Relaxed structures: R-3m Pt3Te4(0001) on F-43m ZnSe(111)A

4 cells of Pt3Te4(0001) on 4 of ZnSe(111)A, with [11-20] along [10-1]; the film is strained by −0.1% and −0.1% in the plane and +0.4% along its normal. The learned potential PET-MAD placed the film on the substrate, for up to three pairs of terminations. DFT then relaxed up to 6 Å on each side of the interface, with the rest of the substrate held and the rest of the film rigid, and the same atoms of each slab alone.

The interface (12 Pt, 28 Se, 16 Te and 28 Zn atoms), relaxed in r2SCAN+rVV10:
84
Lattice="7.9828 0 0 -3.9914 6.9133 0 0 0 46.08" pbc="T T F"
Zn 5.972 1.14 6.555
Se -1.987 5.759 7.221
Se -0.062 2.266 7.32
Se 4.044 2.282 7.348
Se 2.007 5.814 7.354
Zn 1.977 3.442 8.086
Zn -1.993 3.614 8.27
Zn -3.844 6.835 8.271
Zn -0.131 6.833 8.274
Se 1.993 3.455 10.565
Se -1.996 3.461 10.695
Se -3.987 6.91 10.697
Se -0.004 6.912 10.7
Zn 1.996 1.152 11.469
Zn 5.987 1.152 11.469
Zn 0 4.609 11.469
Zn 3.991 4.609 11.469
Se 1.996 1.152 13.913
Se 5.987 1.152 13.913
Se 0 4.609 13.913
Se 3.991 4.609 13.913
Zn 0 2.304 14.728
Zn 3.991 2.304 14.728
Zn -1.996 5.761 14.728
Zn 1.996 5.761 14.728
Se 0 2.304 17.172
Se 3.991 2.304 17.172
Se -1.996 5.761 17.172
Se 1.996 5.761 17.172
Zn 0 0 17.987
Zn 3.991 0 17.987
Zn -1.996 3.457 17.987
Zn 1.996 3.457 17.987
Se 0 0 20.431
Se 3.991 0 20.431
Se -1.996 3.457 20.431
Se 1.996 3.457 20.431
Zn 1.996 1.152 21.246
Zn 5.987 1.152 21.246
Zn 0 4.609 21.246
Zn 3.991 4.609 21.246
Se 2.002 1.136 23.684
Se 6.009 1.135 23.683
Se 0.011 4.598 23.704
Se 4.005 4.604 23.684
Zn 4.008 2.29 24.444
Zn 0.017 2.288 24.536
Zn -1.984 5.749 24.541
Zn 2.015 5.747 24.537
Se 4.02 2.278 26.913
Se 0.027 2.093 26.974
Se -2.152 5.841 26.98
Se 2.184 5.829 26.976
Zn -1.849 3.508 27.287
Zn 1.908 3.498 27.289
Zn 0.02 6.746 27.287
Te 3.953 0.01 30.131
Te 7.945 0.007 30.059
Te 1.958 3.463 30.126
Te 5.946 3.462 30.131
Pt 5.966 1.149 31.304
Pt 1.943 1.152 31.308
Pt -0.038 4.615 31.32
Pt 3.952 4.631 31.308
Pt -0.03 2.298 32.775
Pt 3.962 2.306 32.777
Pt -2.029 5.765 32.773
Pt 1.973 5.767 32.775
Te 1.976 3.453 33.996
Te 5.968 3.451 34
Te -0.018 6.91 34
Te 3.972 6.909 34.004
Te 1.851 1.222 36.645
Te 5.842 1.222 36.645
Te -0.145 4.678 36.645
Te 3.846 4.678 36.645
Pt -0.145 2.371 38.034
Pt 3.846 2.371 38.034
Pt -2.141 5.828 38.034
Pt 1.851 5.828 38.034
Te 3.847 0.068 39.441
Te 7.838 0.068 39.441
Te 1.851 3.525 39.441
Te 5.842 3.525 39.441

The strained slab of R-3m Pt3Te4(0001) alone (12 Pt and 16 Te atoms), relaxed in r2SCAN+rVV10:
28
Lattice="7.9828 0 0 -3.9914 6.9133 0 0 0 23.04" pbc="T T F"
Te -1.933 3.407 6.896
Te 2.058 3.407 6.896
Te -3.929 6.864 6.896
Te 0.063 6.864 6.896
Pt 2.048 1.109 8.111
Pt 6.039 1.109 8.111
Pt 0.052 4.566 8.111
Pt 4.043 4.566 8.111
Pt 0.056 2.258 9.566
Pt 4.048 2.258 9.566
Pt -1.939 5.715 9.566
Pt 2.052 5.715 9.566
Te -1.934 3.407 10.792
Te 2.058 3.407 10.792
Te -3.929 6.864 10.792
Te 0.062 6.864 10.792
Te 1.982 1.148 13.436
Te 5.973 1.148 13.436
Te -0.014 4.605 13.436
Te 3.978 4.605 13.436
Pt -0.014 2.297 14.825
Pt 3.978 2.297 14.825
Pt -2.01 5.754 14.825
Pt 1.982 5.754 14.825
Te 1.982 3.451 16.232
Te 5.973 3.451 16.232
Te -0.014 6.908 16.232
Te 3.978 6.908 16.232

The interface (12 Pt, 28 Se, 16 Te and 28 Zn atoms), relaxed in r2SCAN+rVV10:
84
Lattice="7.9828 0 0 -3.9914 6.9133 0 0 0 46.08" pbc="T T F"
Zn 5.972 1.14 6.577
Se -1.987 5.759 7.243
Se -0.062 2.266 7.342
Se 4.044 2.282 7.37
Se 2.007 5.814 7.375
Zn 1.977 3.442 8.108
Zn -1.993 3.614 8.292
Zn -3.844 6.835 8.293
Zn -0.131 6.833 8.296
Se 1.993 3.455 10.587
Se -1.996 3.461 10.717
Se -3.987 6.91 10.719
Se -0.004 6.912 10.722
Zn 1.996 1.152 11.491
Zn 5.987 1.152 11.491
Zn 0 4.609 11.491
Zn 3.991 4.609 11.491
Se 1.996 1.152 13.935
Se 5.987 1.152 13.935
Se 0 4.609 13.935
Se 3.991 4.609 13.935
Zn 0 2.304 14.75
Zn 3.991 2.304 14.75
Zn -1.996 5.761 14.75
Zn 1.996 5.761 14.75
Se 0 2.304 17.194
Se 3.991 2.304 17.194
Se -1.996 5.761 17.194
Se 1.996 5.761 17.194
Zn 0 0 18.009
Zn 3.991 0 18.009
Zn -1.996 3.457 18.009
Zn 1.996 3.457 18.009
Se 0 0 20.453
Se 3.991 0 20.453
Se -1.996 3.457 20.453
Se 1.996 3.457 20.453
Zn 1.996 1.152 21.268
Zn 5.987 1.152 21.268
Zn 0 4.609 21.268
Zn 3.991 4.609 21.268
Se 1.989 1.146 23.702
Se 5.994 1.145 23.702
Se -0.003 4.607 23.728
Se 3.991 4.612 23.702
Zn 3.993 2.299 24.465
Zn 0.002 2.293 24.556
Zn -2.003 5.761 24.561
Zn 2.003 5.759 24.556
Se 3.991 2.298 26.938
Se 0 2.106 26.998
Se -2.181 5.862 27.002
Se 2.162 5.851 26.999
Zn -1.872 3.529 27.272
Zn 1.871 3.522 27.268
Zn -0.006 6.76 27.272
Te 3.981 6.909 30.121
Te 1.988 3.451 30.178
Te 5.977 3.451 30.179
Te -0.009 6.91 30.179
Pt 1.976 1.142 31.534
Pt 5.988 1.142 31.537
Pt -0.009 4.604 31.539
Pt 3.982 4.616 31.534
Te -0.007 2.29 32.92
Te 3.982 2.3 32.937
Te -2.011 5.76 32.922
Te 1.996 5.759 32.92
Te 3.883 0.054 35.521
Te 7.875 0.054 35.521
Te 1.888 3.511 35.521
Te 5.879 3.511 35.521
Pt 1.889 1.206 36.753
Pt 5.881 1.206 36.753
Pt -0.106 4.663 36.753
Pt 3.885 4.663 36.753
Pt -0.108 2.356 38.228
Pt 3.883 2.356 38.228
Pt -2.104 5.813 38.228
Pt 1.887 5.813 38.228
Te 3.883 0.052 39.44
Te 7.874 0.052 39.44
Te 1.887 3.509 39.44
Te 5.878 3.509 39.44

The strained slab of R-3m Pt3Te4(0001) alone (12 Pt and 16 Te atoms), relaxed in r2SCAN+rVV10:
28
Lattice="7.9828 0 0 -3.9914 6.9133 0 0 0 23.04" pbc="T T F"
Te -1.915 3.402 6.907
Te 2.076 3.401 6.906
Te -3.911 6.858 6.907
Te 0.08 6.858 6.907
Pt 2.076 1.098 8.299
Pt 6.067 1.097 8.3
Pt 0.08 4.554 8.299
Pt 4.071 4.554 8.299
Te 0.082 2.248 9.677
Te 4.074 2.248 9.677
Te -1.913 5.705 9.676
Te 2.078 5.705 9.677
Te 0 0.002 12.313
Te 3.991 0.002 12.313
Te -1.996 3.459 12.313
Te 1.996 3.459 12.313
Pt 1.997 1.154 13.545
Pt 5.989 1.154 13.545
Pt 0.001 4.611 13.545
Pt 3.993 4.611 13.545
Pt 0 2.304 15.02
Pt 3.991 2.304 15.02
Pt -1.996 5.761 15.02
Pt 1.995 5.761 15.02
Te 3.99 0 16.232
Te 7.982 0 16.232
Te 1.995 3.457 16.232
Te 5.986 3.457 16.232

The interface (12 Pt, 28 Se, 16 Te and 28 Zn atoms), relaxed in r2SCAN+rVV10:
84
Lattice="7.9828 0 0 -3.9914 6.9133 0 0 0 48" pbc="T T F"
Se 3.997 2.266 7.127
Se -1.95 5.787 7.134
Se 1.966 5.786 7.129
Zn 4 0.006 8.107
Zn 2.423 3.704 8.155
Zn 5.571 3.703 8.156
Zn 3.998 6.431 8.155
Se 0.004 0.018 10.53
Se 1.983 3.449 10.529
Se -1.98 3.45 10.533
Se 3.994 0.002 10.556
Zn 2.017 1.144 11.353
Zn 5.972 1.144 11.352
Zn 0.002 4.631 11.352
Zn 3.991 4.611 11.362
Se 1.996 1.152 13.799
Se 5.987 1.152 13.799
Se 0 4.609 13.799
Se 3.991 4.609 13.799
Zn 0 2.304 14.614
Zn 3.991 2.304 14.614
Zn -1.996 5.761 14.614
Zn 1.996 5.761 14.614
Se 0 2.304 17.058
Se 3.991 2.304 17.058
Se -1.996 5.761 17.058
Se 1.996 5.761 17.058
Zn 0 0 17.873
Zn 3.991 0 17.873
Zn -1.996 3.457 17.873
Zn 1.996 3.457 17.873
Se 0 0 20.317
Se 3.991 0 20.317
Se -1.996 3.457 20.317
Se 1.996 3.457 20.317
Zn 1.996 1.152 21.132
Zn 5.987 1.152 21.132
Zn 0 4.609 21.132
Zn 3.991 4.609 21.132
Se 1.996 1.152 23.576
Se 5.987 1.152 23.576
Se 0 4.609 23.576
Se 3.991 4.609 23.576
Zn 3.993 2.294 24.302
Zn -1.986 5.765 24.302
Zn 1.989 5.765 24.293
Zn 0.003 2.303 24.627
Se 3.988 2.306 26.71
Se -1.993 5.775 26.71
Se 1.99 5.773 26.698
Zn 3.991 0.007 27.013
Se -0.002 2.314 27.284
Zn 2.18 3.577 27.815
Zn 5.806 3.57 27.819
Zn 3.987 6.709 27.818
Se 3.993 4.618 29.226
Te 4.001 0.041 31.499
Te 0.018 0.073 31.587
Te -1.924 3.46 31.622
Te 1.979 3.472 31.593
Pt 4.017 2.326 32.77
Pt -1.963 5.796 32.768
Pt 2.007 5.8 32.768
Pt 0.048 2.32 32.863
Pt 6 1.18 34.24
Pt 4.009 4.644 34.215
Pt 0.021 4.65 34.238
Pt 2.052 1.165 34.265
Te 0.023 0.032 35.452
Te 4.034 0.019 35.477
Te -1.989 3.498 35.464
Te 2.018 3.488 35.452
Te 0.141 2.268 38.081
Te 4.133 2.268 38.081
Te -1.855 5.725 38.081
Te 2.137 5.725 38.081
Pt 2.139 1.114 39.47
Pt 6.13 1.114 39.47
Pt 0.143 4.571 39.47
Pt 4.135 4.571 39.47
Te -1.853 3.42 40.877
Te 2.138 3.42 40.877
Te -3.849 6.876 40.877
Te 0.142 6.876 40.877
